Relaxed point defects in InAlO3 (R-3)

Each is one defect in a periodic cell, named by the atoms that it adds and removes. Nearby atoms may have rearranged, and its site needn't be the most stable one. Unless it was free, the lattice is the bulk crystal's, which may come from another functional.

One O vacancy (Al16In16O47, charge +2), loosely relaxed in r2SCAN:
79
Lattice="-5.0954 -8.8255 0 -10.1908 0 0 -5.0954 -2.9418 -9.3442" pbc="T T T"
Al -7.906 -4.388 -9.335
Al -15.278 -8.864 -9.17
Al -10.188 -8.841 -9.182
Al -12.766 -4.392 -9.166
O -16.305 -10.158 -8.279
O -11.209 -10.201 -8.295
O -13.621 -9.06 -8.286
O -8.534 -9.052 -8.274
O -10.843 -7.292 -8.298
O -15.897 -7.211 -8.267
O -8.693 -5.707 -8.308
O -11.113 -4.65 -8.295
O -13.386 -2.864 -8.269
O -8.279 -2.914 -8.304
O -13.887 -5.669 -8.24
In -7.652 -7.334 -7.47
In -12.74 -7.346 -7.45
In -10.203 -2.968 -7.422
In -4.997 -2.799 -7.294
In -17.762 -10.256 -6.56
In -12.757 -10.281 -6.576
In -10.196 -5.893 -6.579
In -15.223 -5.958 -6.444
O -11.821 -8.608 -5.75
O -9.143 -7.497 -5.755
O -6.989 -5.914 -5.812
O -6.59 -3.105 -5.811
O -14.657 -10.387 -5.727
O -9.488 -10.362 -5.677
O -16.906 -8.56 -5.734
O -14.215 -7.563 -5.722
O -12.115 -5.961 -5.746
O -14.398 -4.183 -5.724
O -9.307 -4.195 -5.735
O -11.717 -3.092 -5.708
Al -10.18 -8.81 -4.858
Al -7.641 -4.409 -4.879
Al -15.268 -8.842 -4.825
Al -12.716 -4.419 -4.823
Al -12.72 -7.37 -4.495
Al -7.633 -7.346 -4.518
Al -10.179 -2.949 -4.497
Al -5.079 -2.936 -4.453
O -8.264 -5.803 -3.657
O -13.757 -8.682 -3.595
O -8.672 -8.645 -3.624
O -11.074 -7.575 -3.627
O -5.973 -7.564 -3.624
O -13.349 -5.807 -3.623
O -6.101 -4.275 -3.644
O -11.205 -4.239 -3.56
O -8.512 -3.169 -3.632
O -3.42 -3.175 -3.582
O -10.817 -1.4 -3.596
O -5.747 -1.396 -3.629
In -2.557 -1.43 -2.851
In -10.18 -5.893 -2.786
In -5.051 -5.887 -2.761
In -7.657 -1.48 -2.759
In -7.596 -4.46 -1.967
In -15.297 -8.816 -1.904
In -10.241 -8.809 -1.942
In -12.717 -4.369 -1.869
O -4.166 -1.669 -1.162
O -12.132 -8.908 -1.051
O -7.044 -8.938 -1.065
O -9.307 -7.162 -1.059
O -14.393 -7.137 -1.052
O -6.609 -6.062 -1.06
O -9.505 -4.563 -1.079
O -4.457 -4.49 -1.06
O -11.709 -6.005 -1.036
O -6.829 -2.745 -1.039
O -9.225 -1.625 -1.015
O -11.801 -2.652 -0.819
Al -10.086 -3.086 -0.27
Al -7.646 -7.363 -0.186
Al -12.743 -7.344 -0.172
Al -5.17 -2.976 -0.185

One O vacancy (Al16In16O47, charge +1, atomic moments summing to 0.6 μB), loosely relaxed in r2SCAN:
79
Lattice="-5.0954 -8.8255 0 -10.1908 0 0 -5.0954 -2.9418 -9.3442" pbc="T T T"
Al -7.844 -4.381 -9.294
Al -15.278 -8.853 -9.171
Al -10.188 -8.84 -9.17
Al -12.739 -4.387 -9.17
O -11.218 -10.169 -8.287
O -16.31 -10.141 -8.279
O -13.628 -9.055 -8.284
O -8.529 -9.037 -8.291
O -10.833 -7.28 -8.292
O -15.892 -7.213 -8.281
O -13.806 -5.711 -8.281
O -8.665 -5.713 -8.297
O -11.084 -4.633 -8.293
O -13.374 -2.86 -8.275
O -8.289 -2.895 -8.298
In -7.634 -7.349 -7.45
In -5.132 -3.029 -7.468
In -12.735 -7.356 -7.434
In -10.209 -2.935 -7.408
In -17.863 -10.304 -6.578
In -12.719 -10.299 -6.575
In -10.188 -5.886 -6.582
In -15.242 -5.893 -6.509
O -9.158 -7.507 -5.753
O -6.998 -5.944 -5.776
O -14.634 -10.378 -5.72
O -9.575 -10.388 -5.737
O -16.936 -8.606 -5.737
O -11.845 -8.594 -5.74
O -14.246 -7.516 -5.722
O -12.102 -5.954 -5.73
O -14.374 -4.194 -5.678
O -9.311 -4.194 -5.722
O -11.716 -3.079 -5.702
O -6.629 -3.107 -5.735
Al -10.193 -8.828 -4.868
Al -7.647 -4.417 -4.855
Al -15.279 -8.833 -4.843
Al -12.717 -4.413 -4.811
Al -12.728 -7.356 -4.492
Al -7.637 -7.355 -4.52
Al -10.18 -2.94 -4.493
Al -5.092 -2.941 -4.5
O -13.759 -8.675 -3.605
O -8.673 -8.663 -3.635
O -11.075 -7.576 -3.622
O -5.981 -7.573 -3.623
O -13.339 -5.806 -3.597
O -8.273 -5.813 -3.641
O -6.103 -4.279 -3.622
O -11.205 -4.233 -3.559
O -8.527 -3.175 -3.606
O -3.423 -3.157 -3.578
O -10.81 -1.396 -3.592
O -5.738 -1.395 -3.625
In -10.187 -5.891 -2.781
In -5.056 -5.887 -2.766
In -7.648 -1.474 -2.772
In -2.547 -1.432 -2.832
In -15.29 -8.816 -1.906
In -10.222 -8.814 -1.943
In -12.719 -4.367 -1.866
In -7.593 -4.445 -1.95
O -12.118 -8.899 -1.059
O -7.034 -8.922 -1.063
O -9.303 -7.156 -1.059
O -14.393 -7.136 -1.055
O -6.608 -6.051 -1.061
O -9.508 -4.548 -1.082
O -4.453 -4.485 -1.056
O -6.791 -2.726 -1.053
O -4.129 -1.653 -1.131
O -11.707 -6.004 -1.042
O -9.196 -1.622 -1.033
O -11.791 -2.652 -0.858
Al -10.078 -3.059 -0.257
Al -12.74 -7.344 -0.168
Al -7.642 -7.35 -0.174
Al -5.143 -2.964 -0.18

One Al vacancy (Al15In16O48, charge -3), loosely relaxed in r2SCAN:
79
Lattice="-5.0954 -8.8255 0 -10.1908 0 0 -5.0954 -2.9418 -9.3442" pbc="T T T"
Al -10.201 -8.856 -9.177
Al -15.287 -8.825 -9.173
Al -12.76 -4.389 -9.177
Al -7.613 -4.406 -9.177
O -11.207 -10.187 -8.279
O -16.299 -10.146 -8.278
O -13.634 -9.041 -8.279
O -8.513 -9.016 -8.345
O -15.923 -7.284 -8.279
O -10.816 -7.284 -8.278
O -13.742 -5.77 -8.345
O -8.662 -5.724 -8.275
O -11.092 -4.638 -8.277
O -5.955 -4.611 -8.281
O -8.316 -2.862 -8.346
O -13.408 -2.848 -8.281
In -7.656 -7.353 -7.429
In -12.73 -7.344 -7.429
In -10.185 -2.953 -7.428
In -5.094 -2.942 -7.133
In -17.82 -10.295 -6.586
In -12.746 -10.283 -6.586
In -15.294 -5.894 -6.587
In -10.191 -5.883 -6.55
O -9.521 -10.179 -5.876
O -14.243 -4.317 -5.88
O -6.809 -3.159 -5.883
O -14.672 -10.362 -5.74
O -16.924 -8.589 -5.74
O -11.861 -8.596 -5.73
O -14.265 -7.524 -5.741
O -9.156 -7.485 -5.736
O -12.097 -5.98 -5.734
O -7.007 -5.975 -5.729
O -9.323 -4.186 -5.734
O -11.706 -3.08 -5.73
Al -10.181 -8.869 -4.828
Al -15.285 -8.824 -4.837
Al -12.782 -4.396 -4.828
Al -7.607 -4.381 -4.829
Al -12.729 -7.365 -4.501
Al -7.639 -7.34 -4.5
Al -10.205 -2.945 -4.501
O -13.756 -8.702 -3.622
O -8.624 -8.644 -3.615
O -5.965 -7.562 -3.622
O -11.082 -7.51 -3.644
O -13.363 -5.856 -3.617
O -8.334 -5.84 -3.644
O -11.154 -4.296 -3.642
O -8.581 -3.145 -3.617
O -10.847 -1.383 -3.622
O -6.297 -4.351 -3.521
O -3.274 -3.275 -3.521
O -5.715 -1.193 -3.521
In -10.19 -5.883 -2.767
In -5.087 -5.805 -2.816
In -7.578 -1.516 -2.815
In -2.618 -1.502 -2.815
In -15.286 -8.824 -1.919
In -10.202 -8.813 -1.901
In -12.724 -4.407 -1.902
In -7.648 -4.428 -1.902
O -7.012 -8.909 -1.083
O -14.4 -7.125 -1.083
O -9.162 -1.617 -1.085
O -12.112 -8.882 -1.026
O -9.3 -7.128 -1.048
O -11.716 -6.032 -1.049
O -6.635 -6.048 -1.027
O -9.559 -4.49 -1.048
O -4.469 -4.496 -1.039
O -11.826 -2.721 -1.027
O -6.754 -2.709 -1.04
O -4.066 -1.621 -1.041
Al -12.764 -7.358 -0.16
Al -7.625 -7.374 -0.16
Al -10.181 -2.915 -0.16
Al -5.095 -2.941 -0.173

One Al vacancy (Al15In16O48, charge -2, atomic moments summing to 0.9 μB), loosely relaxed in r2SCAN:
79
Lattice="-5.0954 -8.8255 0 -10.1908 0 0 -5.0954 -2.9418 -9.3442" pbc="T T T"
Al -15.287 -8.824 -9.166
Al -10.198 -8.85 -9.174
Al -12.756 -4.391 -9.175
Al -7.617 -4.404 -9.175
O -11.209 -10.181 -8.287
O -16.302 -10.147 -8.277
O -13.63 -9.04 -8.28
O -8.517 -9.018 -8.337
O -15.929 -7.28 -8.279
O -10.823 -7.283 -8.284
O -13.744 -5.764 -8.335
O -8.66 -5.728 -8.284
O -11.089 -4.636 -8.283
O -5.957 -4.611 -8.284
O -13.404 -2.852 -8.285
O -8.311 -2.862 -8.331
In -7.659 -7.357 -7.424
In -12.735 -7.341 -7.424
In -10.185 -2.951 -7.424
In -5.088 -2.938 -7.167
In -17.827 -10.301 -6.574
In -12.736 -10.282 -6.578
In -15.298 -5.892 -6.578
In -10.191 -5.884 -6.568
O -9.531 -10.19 -5.876
O -14.243 -4.312 -5.878
O -6.793 -3.164 -5.881
O -14.663 -10.364 -5.736
O -16.926 -8.594 -5.737
O -11.859 -8.588 -5.735
O -14.267 -7.519 -5.738
O -9.162 -7.475 -5.726
O -12.087 -5.974 -5.726
O -7.015 -5.974 -5.733
O -9.325 -4.196 -5.731
O -11.7 -3.086 -5.73
Al -7.633 -4.386 -4.855
Al -10.178 -8.859 -4.843
Al -15.285 -8.825 -4.838
Al -12.768 -4.405 -4.835
Al -12.734 -7.364 -4.505
Al -7.633 -7.348 -4.507
Al -10.2 -2.94 -4.502
O -13.76 -8.692 -3.62
O -8.634 -8.641 -3.613
O -5.971 -7.563 -3.618
O -11.076 -7.529 -3.638
O -13.357 -5.851 -3.611
O -8.302 -5.82 -3.625
O -11.163 -4.289 -3.631
O -8.571 -3.156 -3.614
O -10.844 -1.386 -3.618
O -6.296 -4.375 -3.547
O -3.267 -3.272 -3.529
O -5.737 -1.188 -3.531
In -10.188 -5.883 -2.76
In -5.074 -5.835 -2.796
In -7.603 -1.501 -2.803
In -2.611 -1.493 -2.809
In -15.289 -8.83 -1.914
In -10.193 -8.816 -1.896
In -12.724 -4.412 -1.897
In -7.656 -4.413 -1.885
O -7.014 -8.906 -1.08
O -14.401 -7.128 -1.079
O -9.299 -7.124 -1.052
O -11.713 -6.036 -1.053
O -4.469 -4.494 -1.051
O -9.163 -1.621 -1.081
O -12.109 -8.885 -1.034
O -6.632 -6.04 -1.039
O -9.564 -4.489 -1.049
O -11.833 -2.718 -1.034
O -6.751 -2.711 -1.05
O -4.067 -1.623 -1.047
Al -12.761 -7.359 -0.16
Al -7.63 -7.37 -0.163
Al -10.184 -2.919 -0.16
Al -5.094 -2.941 -0.174

One interstitial O atom (Al16In16O49, charge -2), loosely relaxed in r2SCAN:
81
Lattice="-5.0954 -8.8255 0 -10.1908 0 0 -5.0954 -2.9418 -9.3442" pbc="T T T"
Al -15.286 -8.827 -9.205
Al -12.739 -4.455 -9.19
Al -10.077 -8.854 -9.056
Al -7.641 -4.365 -9.144
O -16.258 -10.174 -8.31
O -11.204 -10.14 -8.295
O -13.628 -9.019 -8.317
O -15.936 -7.281 -8.321
O -10.883 -7.294 -8.326
O -13.8 -5.748 -8.317
O -11.101 -4.668 -8.32
O -5.966 -4.608 -8.321
O -13.347 -2.97 -8.305
O -8.269 -2.782 -8.324
O -8.531 -9.356 -8.054
O -8.63 -5.47 -8.083
In -7.732 -7.377 -7.6
In -12.766 -7.329 -7.457
In -10.182 -2.992 -7.494
In -5.059 -2.925 -7.443
In -12.76 -10.28 -6.613
In -15.356 -5.895 -6.619
In -10.192 -5.881 -6.647
In -17.822 -10.338 -6.463
O -9.211 -7.536 -5.78
O -7.073 -6.009 -5.802
O -14.406 -4.23 -5.764
O -11.68 -3.133 -5.782
O -6.661 -3.087 -5.834
O -14.662 -10.359 -5.747
O -9.611 -10.399 -5.724
O -16.941 -8.605 -5.735
O -11.874 -8.603 -5.736
O -14.281 -7.489 -5.749
O -12.096 -5.964 -5.749
O -9.341 -4.174 -5.731
Al -15.297 -8.818 -4.858
Al -10.211 -8.842 -4.859
Al -12.733 -4.413 -4.862
Al -7.689 -4.431 -4.948
Al -7.676 -7.362 -4.571
Al -12.741 -7.345 -4.52
Al -5.11 -2.977 -4.493
Al -10.196 -2.938 -4.518
O -6.232 -4.352 -3.861
O -3.35 -3.067 -3.811
O -8.335 -5.829 -3.669
O -13.77 -8.655 -3.62
O -8.673 -8.694 -3.644
O -11.089 -7.584 -3.628
O -6.001 -7.564 -3.636
O -13.37 -5.805 -3.642
O -11.225 -4.249 -3.621
O -8.548 -3.149 -3.642
O -10.824 -1.379 -3.636
O -5.754 -1.412 -3.613
In -10.228 -5.858 -2.767
In -5.13 -5.846 -2.829
In -7.669 -1.467 -2.766
In -2.534 -1.477 -2.752
In -7.594 -4.414 -1.988
O -4.827 -3.976 -1.956
In -15.275 -8.76 -1.911
In -10.19 -8.816 -1.922
In -12.874 -4.416 -1.879
O -12.099 -8.901 -1.083
O -6.99 -8.866 -1.073
O -9.272 -7.119 -1.097
O -11.701 -6.05 -1.069
O -6.577 -6.009 -1.071
O -9.532 -4.482 -1.092
O -11.858 -2.702 -1.081
O -6.839 -2.697 -1.064
O -9.203 -1.594 -1.097
O -14.356 -7.074 -1.036
O -4.041 -1.577 -1.038
Al -5.013 -3.08 -0.34
Al -7.617 -7.309 -0.197
Al -10.205 -2.938 -0.218
Al -12.704 -7.396 -0.117
O -3.717 -4.551 -0.066

One interstitial O atom (Al16In16O49, charge -1, atomic moments summing to 0.9 μB), loosely relaxed in r2SCAN:
81
Lattice="-5.0954 -8.8255 0 -10.1908 0 0 -5.0954 -2.9418 -9.3442" pbc="T T T"
Al -15.287 -8.828 -9.204
Al -12.757 -4.435 -9.192
Al -7.647 -4.371 -9.163
Al -10.124 -8.874 -9.086
O -16.273 -10.169 -8.311
O -11.213 -10.152 -8.288
O -13.629 -9.026 -8.313
O -15.956 -7.282 -8.328
O -10.856 -7.281 -8.329
O -13.801 -5.744 -8.309
O -11.105 -4.654 -8.312
O -5.986 -4.618 -8.319
O -13.361 -2.935 -8.303
O -8.27 -2.809 -8.308
O -8.679 -5.548 -8.161
O -8.538 -9.285 -8.091
In -7.735 -7.37 -7.59
In -12.755 -7.334 -7.465
In -10.181 -2.976 -7.483
In -5.074 -2.938 -7.451
In -12.752 -10.287 -6.605
In -15.345 -5.901 -6.621
In -10.198 -5.869 -6.602
In -17.817 -10.327 -6.516
O -14.663 -10.365 -5.752
O -16.943 -8.597 -5.757
O -14.277 -7.496 -5.75
O -9.197 -7.518 -5.776
O -12.11 -5.962 -5.752
O -7.054 -5.98 -5.788
O -14.409 -4.22 -5.769
O -11.694 -3.124 -5.775
O -6.644 -3.083 -5.794
O -9.584 -10.391 -5.733
O -11.863 -8.6 -5.745
O -9.318 -4.176 -5.733
Al -15.3 -8.822 -4.868
Al -10.202 -8.837 -4.864
Al -12.744 -4.413 -4.881
Al -7.663 -4.42 -4.903
Al -7.661 -7.357 -4.571
Al -12.741 -7.348 -4.524
Al -5.104 -2.952 -4.536
Al -10.194 -2.942 -4.522
O -6.171 -4.301 -3.761
O -8.673 -8.678 -3.65
O -8.292 -5.817 -3.65
O -3.381 -3.11 -3.75
O -13.768 -8.663 -3.63
O -11.083 -7.576 -3.639
O -6.004 -7.581 -3.642
O -13.38 -5.801 -3.639
O -11.216 -4.268 -3.634
O -8.542 -3.156 -3.636
O -10.836 -1.391 -3.645
O -5.743 -1.405 -3.62
In -10.189 -5.873 -2.774
In -5.126 -5.891 -2.826
In -7.661 -1.467 -2.772
In -2.552 -1.461 -2.764
In -15.283 -8.802 -1.923
In -10.201 -8.808 -1.924
In -12.767 -4.419 -1.945
In -7.603 -4.409 -1.943
O -4.819 -4.02 -1.794
O -12.113 -8.898 -1.085
O -6.995 -8.873 -1.073
O -14.378 -7.103 -1.058
O -9.27 -7.122 -1.092
O -11.689 -6.068 -1.086
O -6.569 -6.016 -1.056
O -9.539 -4.482 -1.086
O -11.863 -2.696 -1.089
O -6.831 -2.682 -1.059
O -9.203 -1.605 -1.087
O -4.057 -1.56 -1.041
Al -7.627 -7.327 -0.189
O -3.75 -4.63 -0.229
Al -5.062 -2.968 -0.229
Al -10.212 -2.939 -0.211
Al -12.718 -7.38 -0.144

One interstitial Al atom (Al17In16O48, charge +3), loosely relaxed in r2SCAN:
81
Lattice="-5.0954 -8.8255 0 -10.1908 0 0 -5.0954 -2.9418 -9.3442" pbc="T T T"
Al -10.209 -8.851 -9.155
Al -15.285 -8.828 -9.164
Al -10.19 -5.886 -9.237
Al -12.749 -4.385 -9.154
Al -7.611 -4.421 -9.154
O -16.307 -10.16 -8.296
O -11.236 -10.16 -8.304
O -13.62 -9.047 -8.296
O -8.531 -9.008 -8.327
O -15.928 -7.275 -8.296
O -13.723 -5.759 -8.327
O -5.964 -4.656 -8.303
O -8.314 -2.889 -8.327
O -13.369 -2.842 -8.304
O -10.793 -7.31 -8.242
O -8.654 -5.696 -8.243
O -11.122 -4.651 -8.244
In -5.094 -2.944 -7.554
In -12.739 -7.372 -7.413
In -7.628 -7.35 -7.413
In -10.203 -2.937 -7.414
In -17.832 -10.285 -6.605
In -12.75 -10.307 -6.604
In -15.272 -5.895 -6.603
In -10.19 -5.888 -6.462
O -9.586 -10.347 -5.774
O -14.353 -4.181 -5.774
O -6.631 -3.137 -5.774
O -14.642 -10.382 -5.722
O -16.95 -8.61 -5.722
O -11.848 -8.648 -5.691
O -14.263 -7.497 -5.722
O -9.143 -7.498 -5.713
O -12.107 -5.989 -5.714
O -6.971 -5.943 -5.692
O -9.322 -4.176 -5.715
O -11.753 -3.071 -5.69
Al -15.285 -8.829 -4.853
Al -10.17 -8.807 -4.862
Al -12.726 -4.445 -4.863
Al -7.676 -4.412 -4.866
Al -5.095 -2.946 -4.781
Al -12.744 -7.359 -4.494
Al -7.637 -7.363 -4.495
Al -10.188 -2.937 -4.494
O -8.696 -8.7 -3.604
O -13.783 -8.623 -3.593
O -11.076 -7.617 -3.611
O -6.02 -7.629 -3.594
O -13.373 -5.771 -3.604
O -8.247 -5.787 -3.612
O -11.244 -4.252 -3.61
O -8.498 -3.186 -3.605
O -10.764 -1.403 -3.594
O -5.964 -4.167 -3.505
O -3.597 -3.088 -3.505
O -5.718 -1.575 -3.507
In -5.093 -5.986 -2.8
In -10.19 -5.886 -2.804
In -7.73 -1.424 -2.799
In -2.46 -1.422 -2.799
Al -5.094 -2.945 -2.337
In -15.285 -8.829 -1.871
In -10.191 -8.728 -1.874
In -12.648 -4.466 -1.875
In -7.727 -4.467 -1.875
O -4.469 -4.314 -1.167
O -6.59 -2.801 -1.168
O -4.223 -1.723 -1.169
O -12.101 -8.944 -1.07
O -7.037 -8.928 -1.062
O -14.399 -7.098 -1.063
O -9.263 -7.085 -1.08
O -11.691 -6.092 -1.08
O -6.587 -6.015 -1.069
O -9.615 -4.486 -1.08
O -11.882 -2.704 -1.069
O -9.135 -1.637 -1.062
Al -12.731 -7.356 -0.18
Al -7.647 -7.353 -0.179
Al -10.192 -2.952 -0.18

One interstitial In atom (Al16In17O48, charge +3), loosely relaxed in r2SCAN:
81
Lattice="-5.0954 -8.8255 0 -10.1908 0 0 -5.0954 -2.9418 -9.3442" pbc="T T T"
Al -15.281 -8.845 -9.166
Al -10.169 -8.845 -9.151
Al -12.74 -4.449 -9.153
Al -7.646 -4.417 -9.152
Al -10.183 -5.904 -9.127
O -16.281 -10.198 -8.312
O -11.22 -10.153 -8.33
O -8.504 -9.061 -8.315
O -13.608 -9.035 -8.311
O -15.95 -7.299 -8.312
O -13.761 -5.779 -8.314
O -5.986 -4.674 -8.332
O -13.346 -2.88 -8.333
O -8.289 -2.865 -8.315
O -10.775 -7.337 -8.173
O -8.645 -5.695 -8.175
O -11.132 -4.673 -8.176
In -5.088 -2.961 -7.636
In -12.739 -7.366 -7.41
In -7.641 -7.382 -7.411
In -10.175 -2.96 -7.41
In -17.822 -10.322 -6.617
In -12.729 -10.307 -6.616
In -15.292 -5.903 -6.616
In -10.187 -5.903 -6.391
O -9.596 -10.351 -5.853
O -14.333 -4.191 -5.851
O -6.629 -3.168 -5.851
O -14.61 -10.39 -5.713
O -16.953 -8.653 -5.715
O -11.868 -8.627 -5.711
O -14.28 -7.49 -5.715
O -9.15 -7.537 -5.695
O -12.119 -5.983 -5.693
O -6.988 -5.998 -5.711
O -9.29 -4.189 -5.694
O -11.706 -3.084 -5.712
Al -15.281 -8.843 -4.86
Al -10.203 -8.844 -4.874
Al -12.725 -4.415 -4.874
Al -7.629 -4.446 -4.874
Al -5.089 -2.959 -4.899
Al -7.65 -7.403 -4.499
Al -12.753 -7.349 -4.498
Al -10.156 -2.955 -4.499
O -5.996 -4.312 -3.686
O -3.474 -3.067 -3.692
O -5.805 -1.502 -3.693
O -8.718 -8.744 -3.588
O -13.796 -8.595 -3.586
O -6.048 -7.681 -3.589
O -11.085 -7.617 -3.618
O -13.378 -5.75 -3.588
O -8.252 -5.822 -3.62
O -11.222 -4.263 -3.616
O -8.46 -3.211 -3.589
O -10.713 -1.426 -3.589
In -5.092 -6.049 -2.812
In -10.187 -5.901 -2.833
In -7.761 -1.414 -2.815
In -2.416 -1.421 -2.812
In -5.093 -2.961 -2.34
In -10.182 -8.698 -1.868
In -12.611 -4.507 -1.867
In -7.764 -4.502 -1.87
In -15.282 -8.845 -1.849
O -12.088 -8.997 -1.094
O -7.026 -8.925 -1.062
O -14.381 -7.13 -1.064
O -9.228 -7.065 -1.094
O -11.671 -6.151 -1.096
O -6.557 -6.004 -1.093
O -9.657 -4.495 -1.093
O -11.911 -2.71 -1.094
O -9.15 -1.657 -1.065
O -4.375 -4.417 -0.989
O -6.71 -2.853 -0.99
O -4.185 -1.612 -0.995
Al -12.713 -7.398 -0.184
Al -7.626 -7.344 -0.182
Al -10.214 -2.966 -0.183

One interstitial In atom (Al16In17O48, charge +1), loosely relaxed in r2SCAN:
81
Lattice="-5.0954 -8.8255 0 -10.1908 0 0 -5.0954 -2.9418 -9.3442" pbc="T T T"
Al -15.282 -8.844 -9.171
Al -10.16 -8.835 -9.158
Al -12.739 -4.457 -9.157
Al -7.654 -4.412 -9.157
Al -10.183 -5.9 -9.117
O -16.278 -10.192 -8.307
O -11.217 -10.135 -8.326
O -8.504 -9.08 -8.302
O -13.616 -9.036 -8.303
O -15.949 -7.305 -8.303
O -13.775 -5.77 -8.302
O -5.999 -4.678 -8.325
O -13.336 -2.892 -8.326
O -8.277 -2.858 -8.304
O -10.764 -7.341 -8.15
O -8.646 -5.678 -8.155
O -11.139 -4.678 -8.152
In -5.09 -2.958 -7.655
In -12.739 -7.357 -7.422
In -7.652 -7.382 -7.424
In -10.17 -2.962 -7.42
In -17.824 -10.331 -6.603
In -12.719 -10.305 -6.602
In -15.296 -5.896 -6.602
In -10.183 -5.903 -6.376
O -9.607 -10.346 -5.872
O -14.319 -4.18 -5.88
O -6.628 -3.18 -5.875
O -14.613 -10.381 -5.719
O -16.947 -8.653 -5.724
O -11.869 -8.609 -5.723
O -9.157 -7.553 -5.701
O -14.285 -7.494 -5.718
O -12.126 -5.971 -5.699
O -7.003 -6.005 -5.728
O -9.277 -4.181 -5.7
O -11.691 -3.091 -5.72
Al -10.211 -8.852 -4.867
Al -15.282 -8.843 -4.854
Al -7.62 -4.45 -4.87
Al -12.726 -4.406 -4.867
Al -5.087 -2.964 -4.913
Al -7.655 -7.407 -4.513
Al -12.753 -7.342 -4.508
Al -10.15 -2.956 -4.507
O -5.982 -4.31 -3.758
O -3.474 -3.07 -3.732
O -5.805 -1.508 -3.733
O -8.716 -8.734 -3.603
O -13.799 -8.579 -3.596
O -6.06 -7.693 -3.597
O -11.093 -7.62 -3.622
O -13.369 -5.758 -3.597
O -8.244 -5.832 -3.626
O -11.216 -4.255 -3.624
O -8.462 -3.215 -3.598
O -10.702 -1.434 -3.595
In -5.107 -6.051 -2.83
In -10.185 -5.902 -2.838
In -7.76 -1.4 -2.829
In -2.413 -1.429 -2.826
In -5.101 -2.973 -2.343
In -10.168 -8.703 -1.854
In -12.613 -4.518 -1.852
In -15.282 -8.847 -1.845
In -7.778 -4.497 -1.846
O -12.094 -8.989 -1.084
O -7.031 -8.916 -1.056
O -14.374 -7.129 -1.058
O -9.22 -7.056 -1.086
O -11.67 -6.167 -1.086
O -6.559 -6.015 -1.079
O -9.676 -4.488 -1.084
O -11.903 -2.705 -1.082
O -9.155 -1.665 -1.057
O -4.187 -1.623 -0.958
O -4.371 -4.412 -0.939
O -6.706 -2.852 -0.938
Al -12.714 -7.405 -0.174
Al -7.624 -7.341 -0.172
Al -10.221 -2.964 -0.171

One interstitial In atom (Al16In17O48, charge +2, atomic moments summing to 0.8 μB), loosely relaxed in r2SCAN:
81
Lattice="-5.0954 -8.8255 0 -10.1908 0 0 -5.0954 -2.9418 -9.3442" pbc="T T T"
Al -15.28 -8.845 -9.168
Al -10.163 -8.84 -9.157
Al -12.74 -4.454 -9.158
Al -7.652 -4.414 -9.157
Al -10.185 -5.901 -9.121
O -16.28 -10.195 -8.309
O -11.216 -10.143 -8.328
O -8.503 -9.069 -8.309
O -13.611 -9.035 -8.306
O -15.95 -7.302 -8.308
O -13.768 -5.774 -8.309
O -5.996 -4.676 -8.328
O -13.343 -2.889 -8.329
O -8.284 -2.863 -8.307
O -10.769 -7.339 -8.165
O -8.646 -5.688 -8.166
O -11.139 -4.677 -8.165
In -5.09 -2.96 -7.643
In -12.738 -7.361 -7.417
In -7.646 -7.382 -7.416
In -10.173 -2.963 -7.416
In -17.825 -10.327 -6.61
In -12.723 -10.307 -6.61
In -15.294 -5.901 -6.61
In -10.185 -5.904 -6.383
O -9.602 -10.349 -5.861
O -14.329 -4.187 -5.862
O -6.63 -3.176 -5.86
O -14.611 -10.387 -5.718
O -16.95 -8.654 -5.72
O -11.868 -8.619 -5.717
O -14.281 -7.494 -5.717
O -9.155 -7.547 -5.698
O -12.124 -5.974 -5.697
O -6.993 -6 -5.719
O -9.281 -4.188 -5.698
O -11.7 -3.088 -5.717
Al -15.281 -8.844 -4.858
Al -10.208 -8.85 -4.869
Al -12.726 -4.41 -4.868
Al -7.624 -4.449 -4.869
Al -5.092 -2.962 -4.905
Al -7.651 -7.405 -4.506
Al -12.752 -7.345 -4.504
Al -10.152 -2.957 -4.505
O -5.992 -4.304 -3.706
O -3.475 -3.07 -3.707
O -5.804 -1.506 -3.707
O -8.716 -8.739 -3.596
O -13.796 -8.587 -3.593
O -6.053 -7.687 -3.594
O -11.089 -7.616 -3.621
O -13.376 -5.755 -3.593
O -8.25 -5.829 -3.623
O -11.217 -4.261 -3.621
O -8.463 -3.212 -3.594
O -10.705 -1.431 -3.594
In -5.1 -6.056 -2.822
In -10.186 -5.901 -2.83
In -7.767 -1.406 -2.82
In -2.404 -1.42 -2.82
In -5.091 -2.96 -2.341
In -15.282 -8.845 -1.851
In -10.175 -8.691 -1.861
In -12.605 -4.517 -1.86
In -7.775 -4.501 -1.862
O -12.091 -8.991 -1.089
O -7.026 -8.919 -1.058
O -14.377 -7.131 -1.061
O -9.222 -7.06 -1.088
O -11.67 -6.16 -1.088
O -6.559 -6.009 -1.086
O -9.665 -4.49 -1.088
O -11.909 -2.71 -1.088
O -9.156 -1.659 -1.06
O -4.377 -4.414 -0.974
O -6.706 -2.85 -0.977
O -4.189 -1.618 -0.975
Al -12.714 -7.402 -0.177
Al -7.624 -7.343 -0.175
Al -10.219 -2.964 -0.178
